Relaxed structures from a DFT study of these cases:
- RuO4 adsorbed on a full inhibitor layer of pivalic acid (bound by tBuCOOH → C5H9O2* + ½ H2; 3.9 per nm²) on bare TiN(100)
- the reaction RuO4 → RuO3* + O* at a full inhibitor layer of pivalic acid (bound by tBuCOOH → C5H9O2* + ½ H2; 3.9 per nm²) on bare TiN(100)
- the reaction [C5H8O2]H* + RuO4 → [C5H8O2]ORuO2(OH)* at a full inhibitor layer of pivalic acid (bound by tBuCOOH → C5H9O2* + ½ H2; 3.9 per nm²) on bare TiN(100)
- RuO4 adsorbed on a full inhibitor layer of pivalic acid (bound by tBuCOOH → C5H9O2* + ½ H2; 3.9 per nm²), less one molecule per cell, on bare TiN(100)

They can include metastable forms and reference structures, such as a clean host or a free molecule. Learned potentials proposed many of the starting structures, and made any amorphous part.

A slab (C30H54N80O16RuTi80, net moment 1 μB), relaxed in r2SCAN+rVV10 with the first 80 atoms held:
261
Lattice="13.3585 0 0 0 13.3585 0 0 0 25" pbc="T T F"
N 0 0 6
N 6.679 0 6
Ti 4.676 0.668 6
Ti 11.355 0.668 6
N 2.672 1.336 6
N 9.351 1.336 6
Ti 0.668 2.004 6
Ti 7.347 2.004 6
N 5.343 2.672 6
N 12.023 2.672 6
Ti 3.34 3.34 6
Ti 10.019 3.34 6
N 1.336 4.008 6
N 8.015 4.008 6
Ti 6.011 4.676 6
Ti 12.691 4.676 6
N 4.008 5.343 6
N 10.687 5.343 6
Ti 2.004 6.011 6
Ti 8.683 6.011 6
N 0 6.679 6
N 6.679 6.679 6
Ti 4.676 7.347 6
Ti 11.355 7.347 6
N 2.672 8.015 6
N 9.351 8.015 6
Ti 0.668 8.683 6
Ti 7.347 8.683 6
N 5.343 9.351 6
N 12.023 9.351 6
Ti 3.34 10.019 6
Ti 10.019 10.019 6
N 1.336 10.687 6
N 8.015 10.687 6
Ti 6.011 11.355 6
Ti 12.691 11.355 6
N 4.008 12.023 6
N 10.687 12.023 6
Ti 2.004 12.691 6
Ti 8.683 12.691 6
Ti 0 0 8.112
Ti 6.679 0 8.112
N 4.676 0.668 8.112
N 11.355 0.668 8.112
Ti 2.672 1.336 8.112
Ti 9.351 1.336 8.112
N 0.668 2.004 8.112
N 7.347 2.004 8.112
Ti 5.343 2.672 8.112
Ti 12.023 2.672 8.112
N 3.34 3.34 8.112
N 10.019 3.34 8.112
Ti 1.336 4.008 8.112
Ti 8.015 4.008 8.112
N 6.011 4.676 8.112
N 12.691 4.676 8.112
Ti 4.008 5.343 8.112
Ti 10.687 5.343 8.112
N 2.004 6.011 8.112
N 8.683 6.011 8.112
Ti 0 6.679 8.112
Ti 6.679 6.679 8.112
N 4.676 7.347 8.112
N 11.355 7.347 8.112
Ti 2.672 8.015 8.112
Ti 9.351 8.015 8.112
N 0.668 8.683 8.112
N 7.347 8.683 8.112
Ti 5.343 9.351 8.112
Ti 12.023 9.351 8.112
N 3.34 10.019 8.112
N 10.019 10.019 8.112
Ti 1.336 10.687 8.112
Ti 8.015 10.687 8.112
N 6.011 11.355 8.112
N 12.691 11.355 8.112
Ti 4.008 12.023 8.112
Ti 10.687 12.023 8.112
N 2.004 12.691 8.112
N 8.683 12.691 8.112
N -0.001 0.006 10.236
Ti 4.688 0.688 10.232
Ti 11.339 0.653 10.221
N 2.677 1.33 10.249
Ti 0.693 2.035 10.222
N 12.021 2.677 10.238
Ti 3.322 3.332 10.227
Ti 10.001 3.353 10.232
Ti 6.03 4.65 10.235
Ti 12.702 4.698 10.231
N 4.008 5.342 10.239
Ti 1.963 5.992 10.228
Ti 8.671 5.997 10.223
Ti 11.389 7.332 10.224
Ti 4.696 7.354 10.215
N 2.671 8.006 10.234
N 9.363 8.017 10.243
Ti 0.651 8.673 10.228
Ti 7.338 8.695 10.203
N 5.338 9.357 10.245
Ti 3.326 10.019 10.227
Ti 10.035 10.044 10.229
N 8.024 10.689 10.244
Ti 6.023 11.35 10.218
Ti 12.702 11.334 10.223
N 4.009 12.027 10.239
Ti 1.998 12.692 10.23
Ti 8.673 12.696 10.215
N 6.677 0.002 10.269
N 9.348 1.339 10.265
Ti 7.351 2.002 10.25
N 5.342 2.672 10.28
N 1.332 4.011 10.253
N 8.014 4.001 10.268
N 10.685 5.346 10.272
N -0.001 6.679 10.262
N 6.683 6.676 10.252
N 12.019 9.347 10.26
N 1.336 10.681 10.269
N 10.69 12.024 10.254
Ti 12.022 2.67 12.23
Ti 4.025 5.331 12.227
Ti 2.682 8.031 12.235
Ti 9.359 8.042 12.218
Ti 3.984 12.014 12.226
N 8.684 12.689 12.243
Ti 0.021 13.345 12.23
N 4.688 0.635 12.312
N 11.394 0.688 12.268
N 0.67 2.007 12.324
N 10.031 3.322 12.302
N 3.324 3.368 12.284
N 12.661 4.666 12.309
N 2.028 6.014 12.282
N 8.67 6.05 12.293
N 4.657 7.335 12.272
N 11.346 7.348 12.347
N 0.685 8.659 12.284
N 7.379 8.706 12.258
Ti 5.358 9.376 12.342
N 5.985 11.339 12.296
N 12.691 11.376 12.3
Ti 9.336 1.333 12.378
Ti 2.668 1.35 12.36
N 7.345 1.992 12.398
Ti 5.345 2.646 12.417
Ti 8.009 4.007 12.405
N 6.005 4.678 12.355
Ti 10.656 5.351 12.407
Ti 6.697 6.696 12.35
Ti 12.033 9.355 12.39
N 3.335 10.019 12.352
N 10.025 10.02 12.368
Ti 1.325 10.679 12.407
Ti 8.022 10.683 12.36
Ti 10.687 12.012 12.359
N 2.001 12.684 12.369
Ti 6.679 13.324 12.41
Ti 1.338 4.019 12.635
Ti 13.356 6.68 12.621
O 2.925 1.495 14.35
H 12.629 2.445 14.332
H 2.542 7.338 14.32
O 7.892 10.951 14.336
O 9.658 1.042 14.394
O 4.906 2.537 14.434
O 1.233 4.188 14.402
O 8.282 4.239 14.404
O 10.256 5.285 14.413
O 0.148 6.525 14.385
O 6.512 7.076 14.357
O 5.472 9.048 14.362
O 12.353 9.461 14.401
O 1.012 10.426 14.437
O 10.686 12.42 14.376
O 6.847 12.926 14.446
H 0.278 0.573 14.485
H 3.631 5.447 14.46
C 10.622 0.282 14.713
C 5.535 7.822 14.677
H 3.238 8.956 14.789
C 3.899 2.005 14.985
H 11.022 2.874 15.047
C 9.202 4.88 14.996
C 0.005 9.907 15.018
C 7.406 11.924 14.985
H 5.311 5.274 15.075
C 3.079 7.92 15.086
H 12.93 12.422 15.134
C 11.955 2.34 15.197
C 13.07 0.124 15.316
C 4.334 5.707 15.271
C 4.389 7.226 15.483
C 11.754 0.873 15.55
Ru 0.569 5.322 15.802
H 2.383 7.911 15.918
H 12.501 2.843 15.992
H 3.885 5.221 16.133
H 4.682 13.222 16.149
H 0.377 0.244 16.173
H 7.103 6.109 16.281
H 9.362 7.297 16.304
H 2.93 13.235 16.351
C 3.843 1.845 16.498
H 1.678 2.047 16.48
C 9.03 5.16 16.488
H 12.546 7.832 16.461
C 13.322 9.856 16.549
H 8.818 10.099 16.468
H 11.843 11.463 16.529
H 9.65 11.645 16.517
C 7.493 11.82 16.505
H 7.011 4.372 16.563
H 6.427 9.94 16.579
H 5.348 11.335 16.628
C 3.861 0.319 16.705
H 8.233 0.487 16.727
H 5.972 2.257 16.703
O 12.529 4.844 16.652
H 10.83 6.36 16.655
H 11.168 9.851 16.684
C 7.548 5.281 16.824
O 1.884 5.801 16.802
H 2.1 10.149 16.827
H 9.073 3.044 16.943
C 9.766 6.446 16.862
C 8.784 11.104 16.888
H 1.163 11.639 16.907
H 6.503 0.332 16.981
C 11.321 0.785 17.028
H 2.524 3.5 17.018
C 4.661 7.561 16.965
H 0.877 7.908 16.98
C 13.272 8.405 17.036
C 11.997 10.49 16.982
C 6.311 10.951 16.966
C 2.533 2.411 17.05
H 4.928 3.604 17.132
H 10.661 3.848 17.113
H 4.638 8.641 17.119
C 7.456 13.202 17.145
H 10.401 1.344 17.189
C 5.028 2.52 17.177
C 1.156 10.58 17.164
C 9.589 3.954 17.258
H 5.625 7.18 17.302
H 11.164 13.117 17.354
H 12.102 1.23 17.649
H 3.872 7.103 17.563
H 3.987 0.085 17.765
H 7.44 5.456 17.898
H 9.631 6.644 17.928
H 8.854 11.033 17.976
H 2.42 2.104 18.094
H 12.964 8.398 18.085
H 11.987 10.598 18.069
H 6.302 10.911 18.059
H 5.067 2.229 18.229
H 7.616 13.113 18.222
H 9.399 4.103 18.324
H 1.107 10.491 18.252
